TiVWFe7Co2 (Cm)

TiVWFe7Co2 was built from TiVWCo9 (R3m; itself a constructed crystal) by replacing 77.8% of the Co by Fe in an ordered pattern.

How was it computed?
Structure relaxed by PBEsol in the program VASP. Relaxed separately: the machine-learned potential PET-OMat-S.

Computing times, on virtual CPUs of a shared Intel Xeon server
Method | k-points | One run
PBEsol (VASP) | 7×7×7 | 5.2 min on 16 CPUs
r2SCAN (VASP) | 7×7×7 | 18 min on 16 CPUs
PET-OMat-S | n/a | under 1 s on 1 CPU
One run is the wall time to compute the 12-atom cell from scratch, at fixed geometry with those k-points, plus any analysis of its bands, orbitals and charges, which differs between methods.

The density of states is a broadened average over interpolated bands, and can be 20% or more from the value at the Fermi level itself. The spins were started parallel, and another order may lie lower.

What does the calculation predict?
Property | Method and value
Formation energy (eV/atom) | PBEsol gives −0.089, PET-OMat-S gives −0.050
Spin moment per atom (μB) | PBEsol gives 0.47
Volume per atom (Å³) | PBEsol gives 11.06, PET-OMat-S gives 11.40
Bulk modulus (GPa) | PET-OMat-S gives 114
Density of states within 0.4 eV of E_F (states/eV per atom) | PBEsol gives 1.31

It has no band gap in PBEsol, and the states at the Fermi level are mainly Fe d.

What is known of its stability?
At 0 K, PET-OMat-S finds no imaginary vibration in a supercell of 48 atoms.

Where are the atoms?
data_TiVWFe7Co2
_symmetry_space_group_name_H-M 'Cm'
_symmetry_Int_Tables_number 8
_cell_length_a 8.677
_cell_length_b 5.022
_cell_length_c 6.749
_cell_angle_alpha 90
_cell_angle_beta 115.49
_cell_angle_gamma 90
loop_
_atom_site_label
_atom_site_fract_x
_atom_site_fract_y
_atom_site_fract_z
Ti1 0.0006 0 0.007
V1 0.2176 0 0.652
Fe1 0.4775 0.2417 0.6672
Co1 0.7198 0 0.6668
Fe2 0.2481 0.2447 0.9927
Fe3 0.494 0 0.9933
Fe4 0.0254 0.2568 0.3381
Co2 0.283 0 0.3352
W1 0.777 0 0.3317